Relaxed surfaces of CaHf2N3 (P-3m1)

Miller indices refer to the conventional cell with roughly a = 3.2 Å, c = 8.2 Å. A slab's termination, or an adsorbate's site, needn't be the most stable one. Unless it was free, the lattice is the bulk crystal's, which may come from another functional.

A (01-12) slab (5 Ca, 10 Hf and 15 N atoms), relaxed in r2SCAN+rVV10:
30
Lattice="3.2356 0 0 0 9.911 0 0 0 24.5272" pbc="T T F"
Ca 0 9.881 7.533
N 1.618 1.904 7.554
Hf 0 3.292 7.738
N 1.618 4.965 7.685
N 1.618 8 7.744
Hf 0 6.546 7.829
N 0 3.404 9.807
N 0 6.526 9.928
Ca 1.618 1.535 9.97
Hf 1.618 4.913 9.996
Hf 1.618 8.188 9.999
N 0 9.65 10.032
N 1.618 4.996 12.156
Hf 0 6.514 12.231
Ca 0 3.169 12.264
N 1.618 8.125 12.264
Hf 0 9.735 12.296
N 1.618 1.342 12.371
Hf 1.618 1.425 14.531
N 0 6.599 14.495
Hf 1.618 8.061 14.528
Ca 1.618 4.803 14.557
N 0 9.723 14.599
N 0 2.934 14.721
Hf 0 9.704 16.698
N 1.618 1.373 16.842
Hf 0 3.046 16.789
N 1.618 8.249 16.783
N 1.618 4.434 16.973
Ca 0 6.368 16.994

A (01-12) slab with Ca2 beyond the crystal's formula (12 Ca, 20 Hf and 30 N atoms), relaxed in r2SCAN+rVV10:
62
Lattice="3.2356 0 0 0 19.822 0 0 0 26.8383" pbc="T T F"
Ca 0 9.543 7.336
Ca 0 0.043 7.469
N 1.618 1.834 7.587
N 1.618 4.858 7.692
N 1.618 7.874 7.682
Hf 0 3.248 7.775
Hf 0 6.402 7.813
N 0 3.348 9.847
Ca 1.618 11.594 9.757
N 0 6.476 9.912
Hf 1.618 8.164 9.912
N 0 9.643 9.907
N 0 13.481 9.901
Ca 1.618 1.468 10.007
Hf 1.618 4.859 10.005
Hf 1.618 14.836 10.084
N 0 16.486 10.103
Hf 1.618 18.021 10.083
N 0 19.501 10.121
N 1.618 4.99 12.144
Hf 0 9.753 12.149
Hf 0 6.512 12.193
N 1.618 8.135 12.19
Ca 0 13.062 12.249
N 1.618 14.93 12.17
Ca 0 3.128 12.301
N 1.618 11.245 12.269
N 1.618 18.031 12.32
N 1.618 1.303 12.446
Hf 0 16.44 12.369
Hf 0 19.635 12.362
N 0 6.62 14.393
Ca 1.618 4.794 14.538
Hf 1.618 8.11 14.477
N 0 9.713 14.518
Hf 1.618 11.304 14.47
Hf 1.618 1.41 14.645
Ca 1.618 14.682 14.589
N 0 16.499 14.569
N 0 19.61 14.649
N 0 2.932 14.694
N 0 12.815 14.669
Hf 1.618 17.992 14.689
N 1.618 8.243 16.718
N 1.618 11.258 16.736
Hf 0 3.064 16.833
Ca 0 6.455 16.832
Hf 0 9.723 16.755
Hf 0 12.909 16.755
N 1.618 1.447 16.926
N 1.618 14.263 16.937
N 1.618 18.101 16.932
Hf 0 19.581 16.926
N 1.618 4.575 16.992
Ca 0 16.15 17.081
Hf 1.618 1.521 19.025
N 0 3.065 19.146
Hf 1.618 4.674 19.064
N 0 0.049 19.156
N 0 6.089 19.252
Ca 1.618 7.88 19.369
Ca 1.618 18.202 19.502

A (01-12) slab with Hf2N4 beyond the crystal's formula (8 Ca, 18 Hf and 28 N atoms), relaxed in r2SCAN+rVV10:
54
Lattice="3.2356 0 0 0 19.822 0 0 0 24.5272" pbc="T T F"
Ca 0 0.032 7.482
N 1.618 1.923 7.549
Hf 0 3.314 7.743
N 1.618 4.931 7.716
Hf 0 6.585 7.833
N 1.618 15.207 7.811
Hf 0 16.474 7.792
N 1.618 18.085 7.806
N 1.618 7.857 7.889
N 0 3.41 9.826
Ca 1.618 11.444 9.757
Hf 1.618 14.625 9.791
Hf 1.618 8.25 9.918
N 0 13.277 9.901
N 0 16.497 9.929
Hf 1.618 18.164 9.916
Ca 1.618 1.574 9.964
Hf 1.618 4.9 10.002
N 0 6.548 9.971
N 0 19.58 10.067
N 0 9.662 10.165
N 1.618 14.96 12.107
N 1.618 5.018 12.162
Hf 0 6.503 12.246
Hf 0 16.352 12.207
N 1.618 18.036 12.232
Ca 0 3.169 12.264
N 1.618 8.124 12.295
Hf 0 9.808 12.32
Ca 0 13.08 12.264
Hf 0 19.657 12.281
N 1.618 1.32 12.366
N 1.618 11.2 12.421
N 0 16.498 14.362
Hf 1.618 1.438 14.525
N 0 6.58 14.46
Ca 1.618 4.764 14.563
Hf 1.618 7.996 14.611
N 0 9.663 14.598
N 0 12.883 14.626
Hf 1.618 17.91 14.61
N 0 19.612 14.556
N 0 2.928 14.702
Hf 1.618 11.535 14.736
Ca 1.618 14.716 14.77
N 1.618 18.303 16.638
N 1.618 8.075 16.722
Hf 0 9.686 16.735
N 1.618 10.953 16.716
Hf 0 19.575 16.695
N 1.618 1.407 16.811
Hf 0 3.024 16.785
N 1.618 4.415 16.978
Ca 0 6.306 17.045

A (01-12) slab with Hf4N6 beyond the crystal's formula (8 Ca, 20 Hf and 30 N atoms), relaxed in r2SCAN+rVV10:
58
Lattice="6.4713 0 0 0 9.911 0 0 0 24.5272" pbc="T T F"
Ca 0 0.022 7.411
N 1.564 2.039 7.546
N 4.907 2.039 7.546
Hf 3.236 3.247 7.677
Hf 0 3.341 7.716
N 1.633 5.028 7.716
N 4.838 5.028 7.716
Hf 0 6.561 7.815
Hf 3.236 6.645 7.809
N 1.561 7.961 7.817
N 4.91 7.961 7.817
N 0 3.432 9.829
N 3.236 3.417 9.793
Ca 1.642 1.514 9.865
Ca 4.829 1.514 9.865
N 0 6.534 9.94
N 3.236 6.536 9.921
Hf 1.632 8.235 9.936
Hf 4.84 8.235 9.936
Hf 1.634 4.896 9.976
Hf 4.837 4.896 9.976
N 0 9.664 10.019
N 3.236 9.62 10.171
N 1.612 5.013 12.144
N 4.859 5.013 12.144
Hf 0 6.498 12.239
Hf 3.236 6.516 12.24
Ca 0 3.165 12.251
Ca 3.236 3.173 12.276
N 1.618 8.125 12.264
N 4.853 8.125 12.264
Hf 0 9.733 12.287
Hf 3.236 9.751 12.288
N 1.624 1.325 12.384
N 4.848 1.325 12.384
N 0 6.629 14.356
N 3.236 6.585 14.508
Hf 1.601 1.442 14.551
Hf 4.87 1.442 14.551
Hf 1.604 8.014 14.591
Hf 4.867 8.014 14.591
N 0 9.713 14.607
N 3.236 9.715 14.587
N 0 2.921 14.734
N 3.236 2.906 14.698
Ca 1.593 4.824 14.663
Ca 4.878 4.824 14.663
N 1.674 8.288 16.71
N 4.797 8.288 16.71
Hf 0 9.604 16.718
Hf 3.236 9.688 16.713
N 1.602 1.31 16.811
N 4.869 1.31 16.811
Hf 3.236 2.997 16.811
Hf 0 3.091 16.851
N 1.672 4.299 16.981
N 4.8 4.299 16.981
Ca 3.236 6.316 17.116
